Relaxed surfaces of H8N16NbMo3Al8 (P-3m1)

Miller indices refer to the conventional cell with roughly a = 6.1 Å, c = 21.7 Å. A slab's termination, or an adsorbate's site, needn't be the most stable one. Unless it was free, the lattice is the bulk crystal's, which may come from another functional.

A (0001) slab with Al8Mo3N16NbH6 beyond the crystal's formula (64 Al, 62 H, 24 Mo, 128 N and 8 Nb atoms), relaxed in r2SCAN:
286
Lattice="6.0735 0 0 0 10.5195 0 0 0 58.6843" pbc="T T F"
H 4.552 0.895 7.475
H 3.023 3.474 7.475
H 6.072 3.47 7.474
H 1.514 6.142 7.472
H 4.544 6.141 7.476
H 0.016 8.811 7.468
H 3.005 8.807 7.466
N 1.51 0.879 8.462
N 4.548 0.875 8.493
N 3.031 3.518 8.492
N 6.064 3.517 8.491
N 1.512 6.146 8.491
N 4.547 6.146 8.494
N 3.03 8.768 8.484
N 6.065 8.769 8.485
Al 0.054 0.05 9.112
Al 2.967 0.05 9.108
Al 1.511 2.551 9.112
Al 4.547 2.618 9.15
Al 3.027 5.256 9.162
Al 6.068 5.256 9.157
Al 1.511 7.913 9.153
Al 4.547 7.918 9.152
N 4.548 2.638 10.979
N 1.511 2.653 10.972
N 3.03 5.269 10.987
N 6.065 5.269 10.981
N 1.511 7.893 10.979
N 4.547 7.89 10.978
N 3.039 10.517 10.971
N 6.057 10.517 10.978
Al 1.515 0.883 11.651
Al 4.544 0.872 11.673
Al 3.024 3.502 11.686
Al 6.072 3.506 11.685
Al 1.508 6.146 11.694
Al 4.551 6.146 11.695
Al 3.032 8.783 11.682
Al 6.064 8.779 11.683
N 1.531 0.895 13.499
N 4.529 0.897 13.51
N 3.031 3.496 13.517
N 6.065 3.517 13.514
N 1.493 6.151 13.52
N 4.566 6.152 13.521
N 6.066 8.745 13.514
N 3.03 8.767 13.511
Mo 3.029 0.021 14.683
Nb 6.067 0.007 14.677
Mo 1.523 2.629 14.686
Mo 4.536 2.629 14.69
Nb 3.029 5.266 14.697
Mo 6.066 5.279 14.698
Mo 1.499 7.889 14.694
Mo 4.559 7.889 14.694
N 1.539 0.898 15.877
N 4.52 0.898 15.881
N 3.029 3.476 15.888
N 6.067 3.508 15.868
N 1.483 6.159 15.893
N 4.576 6.159 15.893
N 6.067 8.745 15.885
N 3.029 8.777 15.866
H 1.566 0.912 16.892
H 4.493 0.91 16.896
H 3.027 3.439 16.903
H 6.068 3.504 16.884
H 1.455 6.177 16.908
H 4.605 6.178 16.908
H 6.067 8.718 16.9
H 3.028 8.782 16.882
H 3.031 1.757 17.999
H 6.067 1.827 17.981
H 1.452 4.355 17.981
H 4.608 4.354 17.981
H 6.067 7.021 18
H 3.03 7.09 17.981
H 1.571 9.614 17.982
H 4.488 9.613 17.982
N 3.03 1.758 19.015
N 6.067 1.791 18.996
N 1.484 4.372 18.996
N 4.576 4.372 18.996
N 6.067 7.019 19.015
N 3.03 7.051 18.996
N 1.54 9.632 18.996
N 4.52 9.632 18.996
Nb 6.067 0.005 20.189
Mo 1.501 2.641 20.191
Mo 4.559 2.641 20.191
Nb 3.03 5.265 20.189
Mo 6.067 5.253 20.191
Mo 1.522 7.901 20.192
Mo 4.538 7.901 20.192
Mo 3.03 10.512 20.192
N 3.03 1.759 21.375
N 6.067 1.779 21.373
N 1.495 4.379 21.373
N 4.565 4.379 21.373
N 3.03 7.038 21.373
N 6.067 7.019 21.375
N 1.529 9.639 21.373
N 4.531 9.639 21.373
Al 3.03 1.759 23.195
Al 6.067 1.763 23.193
Al 1.508 4.387 23.193
Al 4.552 4.387 23.193
Al 3.03 7.023 23.193
Al 6.067 7.019 23.195
Al 1.515 9.647 23.193
Al 4.545 9.647 23.193
N 3.03 0.006 23.917
N 6.067 0.006 23.911
N 1.512 2.636 23.917
N 4.548 2.636 23.917
N 3.03 5.266 23.911
N 6.067 5.266 23.917
N 1.511 7.896 23.917
N 4.549 7.896 23.917
Al 3.03 0.006 25.745
Al 6.067 0.006 25.74
Al 1.511 2.636 25.744
Al 4.548 2.636 25.744
Al 3.03 5.266 25.74
Al 6.067 5.266 25.744
Al 1.511 7.896 25.745
Al 4.548 7.896 25.745
N 3.03 1.759 26.406
N 6.067 1.759 26.405
N 1.512 4.39 26.405
N 4.548 4.39 26.405
N 3.03 7.018 26.405
N 6.067 7.019 26.407
N 1.511 9.649 26.405
N 4.549 9.649 26.405
H 3.03 1.76 27.429
H 6.067 1.756 27.428
H 1.514 4.391 27.428
H 4.545 4.391 27.428
H 3.03 7.016 27.428
H 6.067 7.019 27.43
H 1.509 9.651 27.428
H 4.551 9.651 27.428
H 1.523 0.869 31.256
H 4.565 0.869 31.256
H 0.007 3.501 31.255
H 3.044 3.504 31.256
H 1.528 6.129 31.256
H 4.559 6.129 31.256
H 0.007 8.763 31.256
H 3.044 8.76 31.255
N 1.525 0.87 32.279
N 4.563 0.87 32.279
N 0.007 3.5 32.278
N 3.044 3.501 32.279
N 1.526 6.13 32.279
N 4.561 6.13 32.279
N 0.007 8.761 32.279
N 3.044 8.76 32.278
Al 1.525 2.624 32.94
Al 4.562 2.624 32.94
Al 0.007 5.254 32.94
Al 3.044 5.254 32.944
Al 1.525 7.884 32.94
Al 4.562 7.884 32.94
Al 0.007 10.513 32.944
Al 3.044 10.513 32.94
N 1.525 2.624 34.767
N 4.562 2.624 34.767
N 0.007 5.254 34.767
N 3.043 5.254 34.773
N 1.525 7.884 34.767
N 4.562 7.884 34.767
N 0.007 10.513 34.773
N 3.043 10.513 34.767
Al 1.528 0.872 35.491
Al 4.559 0.872 35.491
Al 0.007 3.501 35.489
Al 3.044 3.497 35.491
Al 1.522 6.132 35.491
Al 4.565 6.132 35.491
Al 0.007 8.757 35.491
Al 3.043 8.76 35.489
N 1.542 0.881 37.311
N 4.545 0.881 37.311
N 0.007 3.501 37.309
N 3.043 3.481 37.311
N 1.508 6.141 37.311
N 4.579 6.141 37.311
N 0.007 8.741 37.311
N 3.043 8.76 37.309
Mo 3.043 0.007 38.493
Mo 1.536 2.619 38.493
Mo 4.551 2.618 38.493
Mo 0.007 5.267 38.493
Nb 3.043 5.254 38.495
Mo 1.514 7.878 38.493
Mo 4.572 7.878 38.493
Nb 0.007 10.514 38.495
N 1.553 0.887 39.688
N 4.534 0.887 39.688
N 0.007 3.501 39.669
N 3.043 3.468 39.688
N 1.497 6.147 39.689
N 4.59 6.147 39.689
N 0.007 8.729 39.688
N 3.043 8.761 39.669
H 1.585 0.907 40.703
H 4.502 0.906 40.703
H 3.043 3.429 40.703
H 0.007 3.499 40.685
H 1.466 6.165 40.703
H 4.621 6.164 40.703
H 0.007 8.693 40.703
H 3.043 8.762 40.685
H 3.045 1.737 41.802
H 0.007 1.802 41.784
H 1.469 4.342 41.776
H 4.619 4.342 41.776
H 0.005 7.015 41.8
H 3.047 7.081 41.781
H 1.581 9.61 41.789
H 4.508 9.608 41.792
N 3.045 1.742 42.818
N 0.007 1.775 42.799
N 1.498 4.36 42.791
N 4.59 4.36 42.791
N 0.007 7.011 42.816
N 3.045 7.043 42.796
N 1.553 9.622 42.804
N 4.535 9.621 42.807
Mo 1.514 2.631 43.99
Mo 4.574 2.631 43.99
Mo 0.007 5.241 43.986
Nb 3.044 5.254 43.988
Mo 1.538 7.89 43.994
Mo 4.55 7.891 43.998
Nb 0.006 10.512 44.007
Mo 3.044 10.498 44.001
N 0.008 1.775 45.17
N 3.044 1.752 45.173
N 1.507 4.368 45.163
N 4.581 4.368 45.164
N 0.009 7.003 45.171
N 3.042 7.024 45.168
N 1.544 9.623 45.175
N 4.543 9.624 45.185
Al 0.01 1.741 47.002
Al 3.042 1.736 47.002
Al 1.522 4.374 46.99
Al 4.566 4.373 46.99
Al 0.002 7.013 47
Al 3.05 7.017 46.998
Al 1.529 9.647 47.011
Al 4.559 9.636 47.034
N 0.017 0.003 47.707
N 3.034 0.003 47.713
N 1.526 2.63 47.707
N 4.562 2.627 47.705
N 0.008 5.25 47.703
N 3.043 5.251 47.697
N 1.526 7.881 47.705
N 4.562 7.866 47.712
Al 1.526 2.602 49.533
Al 4.563 2.607 49.531
Al 0.006 5.264 49.527
Al 3.046 5.264 49.522
Al 1.526 7.901 49.534
Al 4.563 7.969 49.572
Al 3.106 10.47 49.577
Al 6.019 10.47 49.572
N 0.008 1.751 50.199
N 3.043 1.752 50.201
N 1.527 4.373 50.19
N 4.562 4.374 50.193
N 0.01 7.003 50.193
N 3.042 7.002 50.192
N 1.525 9.644 50.191
N 4.564 9.64 50.222
H 3.068 1.713 51.218
H 6.057 1.708 51.216
H 1.53 4.378 51.209
H 4.559 4.377 51.212
H 0.001 7.05 51.211
H 3.05 7.045 51.209
H 1.522 9.625 51.209

A (0001) slab (16 Al, 16 H, 6 Mo, 32 N and 2 Nb atoms), relaxed in r2SCAN:
72
Lattice="6.0735 0 0 -3.0367 5.2598 0 0 0 34.7525" pbc="T T F"
H 1.516 0.875 7.384
H 4.557 0.875 7.384
H 0 3.507 7.382
H 3.037 3.509 7.384
N 1.518 0.876 8.405
N 4.556 0.876 8.405
N 0 3.507 8.404
N 3.037 3.507 8.405
Al 0 0 9.081
Al 3.037 0 9.077
Al -1.518 2.63 9.077
Al 1.518 2.63 9.077
N 0 0 10.902
N 3.037 0 10.897
N -1.518 2.63 10.897
N 1.518 2.63 10.897
Al 1.522 0.878 11.631
Al 4.552 0.878 11.631
Al 0 3.507 11.629
Al 3.037 3.503 11.631
N 1.535 0.886 13.444
N 4.539 0.886 13.444
N 0 3.507 13.443
N 3.037 3.487 13.444
Nb 0 0 14.633
Mo 3.037 0.011 14.629
Mo 1.528 2.624 14.629
Mo 4.545 2.624 14.629
N 1.546 0.893 15.824
N 4.527 0.893 15.824
N 0 3.507 15.805
N 3.037 3.475 15.824
H 1.578 0.911 16.839
H 4.495 0.911 16.839
H 3.037 3.437 16.839
H 0 3.507 16.821
H 0 1.822 17.914
H 3.037 1.753 17.932
H -1.459 4.349 17.914
H 1.459 4.349 17.914
N 0 1.785 18.928
N 3.037 1.753 18.948
N -1.491 4.367 18.928
N 1.491 4.367 18.928
Nb 0 0 20.12
Mo -1.508 2.636 20.124
Mo 1.508 2.636 20.124
Mo 0 5.248 20.124
N 0 1.772 21.309
N 3.037 1.753 21.31
N -1.502 4.374 21.309
N 1.502 4.374 21.309
Al 0 1.757 23.122
Al 3.037 1.753 23.124
Al -1.515 4.381 23.122
Al 1.515 4.381 23.122
N 0 0 23.85
N 3.037 0 23.855
N -1.519 2.63 23.855
N 1.519 2.63 23.855
Al 0 0 25.672
Al 3.037 0 25.675
Al -1.518 2.63 25.675
Al 1.518 2.63 25.675
N 0 1.753 26.348
N 3.037 1.753 26.349
N -1.519 4.383 26.348
N 1.519 4.383 26.348
H 0 1.751 27.369
H 3.037 1.753 27.37
H -1.52 4.384 27.369
H 1.52 4.384 27.369

A (0001) slab with Al8Mo3N16NbH6 beyond the crystal's formula (32 Al, 30 H, 12 Mo, 64 N and 4 Nb atoms), relaxed in r2SCAN:
142
Lattice="6.0735 0 0 -3.0367 5.2598 0 0 0 58.6843" pbc="T T F"
H 1.465 0.916 7.482
H -0.034 3.526 7.478
H 2.976 3.533 7.482
N 1.47 0.902 8.501
N 4.509 0.903 8.496
N -0.049 3.535 8.497
N 2.991 3.536 8.501
Al 3.046 0.059 9.082
Al 5.97 0.06 9.088
Al 4.508 2.592 9.082
Al 1.471 2.657 9.12
N 2.978 0.021 10.974
N 6.036 0.022 10.985
N 1.47 2.658 10.976
N 4.507 2.671 10.974
Al 1.475 0.898 11.625
Al 4.503 0.907 11.59
Al -0.056 3.539 11.628
Al 2.997 3.534 11.625
N 1.497 0.922 13.5
N 4.48 0.92 13.488
N -0.046 3.533 13.495
N 2.987 3.503 13.5
Nb 6.024 0.028 14.629
Mo 2.99 0.046 14.659
Mo 1.486 2.649 14.663
Mo 4.491 2.647 14.659
N -0.049 3.535 15.838
N 1.496 0.918 15.857
N 4.482 0.919 15.853
N 2.989 3.505 15.857
H 1.516 0.928 16.873
H 4.463 0.93 16.869
H -0.05 3.535 16.854
H 2.991 3.483 16.873
H 2.99 1.78 17.971
H -0.046 1.853 17.953
H -1.503 4.374 17.953
H 1.409 4.373 17.953
N -0.047 1.813 18.968
N 2.99 1.78 18.987
N -1.537 4.394 18.968
N 1.443 4.393 18.968
Mo 2.99 0.015 20.163
Nb 6.027 0.027 20.16
Mo 1.461 2.663 20.164
Mo 4.519 2.663 20.163
N -0.047 1.8 21.345
N 2.99 1.78 21.347
N -1.548 4.4 21.345
N 1.455 4.4 21.345
Al -0.046 1.783 23.165
Al 2.991 1.78 23.167
Al -1.561 4.408 23.165
Al 1.469 4.408 23.165
N 2.991 0.027 23.889
N 6.028 0.026 23.884
N 1.473 2.656 23.889
N 4.509 2.656 23.889
Al 2.991 0.026 25.717
Al 6.028 0.026 25.712
Al 1.473 2.656 25.717
Al 4.509 2.656 25.717
N -0.046 1.779 26.378
N 2.991 1.78 26.379
N -1.565 4.41 26.378
N 1.473 4.41 26.378
H -0.045 1.776 27.4
H 2.991 1.779 27.402
H -1.567 4.411 27.4
H 1.476 4.411 27.4
H 1.561 0.849 31.284
H 4.603 0.849 31.284
H 0.045 3.48 31.282
H 3.082 3.484 31.284
N 1.563 0.85 32.307
N 4.601 0.85 32.307
N 0.046 3.48 32.305
N 3.082 3.481 32.307
Al -1.473 2.604 32.968
Al 1.564 2.604 32.968
Al -2.991 5.233 32.972
Al 0.046 5.233 32.968
N -1.472 2.603 34.795
N 1.564 2.603 34.795
N -2.991 5.233 34.801
N 0.046 5.233 34.795
Al 1.567 0.852 35.519
Al 4.598 0.852 35.519
Al 0.046 3.48 35.517
Al 3.082 3.476 35.519
N 1.582 0.859 37.339
N 4.585 0.86 37.339
N 0.047 3.48 37.337
N 3.083 3.46 37.339
Mo -1.482 2.597 38.521
Mo 1.576 2.597 38.521
Nb -2.99 5.233 38.524
Mo 0.047 5.245 38.521
N 1.594 0.866 39.716
N 4.573 0.866 39.716
N 3.083 3.447 39.716
N 0.047 3.48 39.697
H 1.628 0.887 40.731
H 4.54 0.886 40.731
H 3.083 3.407 40.731
H 0.047 3.479 40.713
H 3.087 1.724 41.83
H 0.045 1.777 41.812
H -1.426 4.33 41.816
H 1.521 4.332 41.812
N 3.085 1.725 42.847
N 0.047 1.755 42.828
N -1.445 4.341 42.832
N 1.541 4.341 42.828
Mo -1.455 2.612 44.025
Mo 1.551 2.611 44.021
Mo 0.047 5.213 44.025
Nb -2.988 5.231 44.055
N 3.083 1.727 45.189
N 0.05 1.757 45.184
N -1.443 4.34 45.196
N 1.54 4.338 45.184
Al 0.04 1.726 47.059
Al 3.093 1.721 47.056
Al -1.466 4.353 47.094
Al 1.562 4.362 47.059
N -1.471 2.589 47.71
N 1.567 2.602 47.708
N -2.999 5.238 47.699
N 0.059 5.239 47.71
Al 1.566 2.602 49.564
Al -1.471 2.667 49.603
Al -2.933 5.2 49.596
Al -0.009 5.2 49.603
N 0.046 1.724 50.183
N 3.086 1.725 50.187
N -1.472 4.357 50.188
N 1.566 4.358 50.183
H 0.061 1.727 51.203
H 3.071 1.733 51.206
H 1.572 4.344 51.203
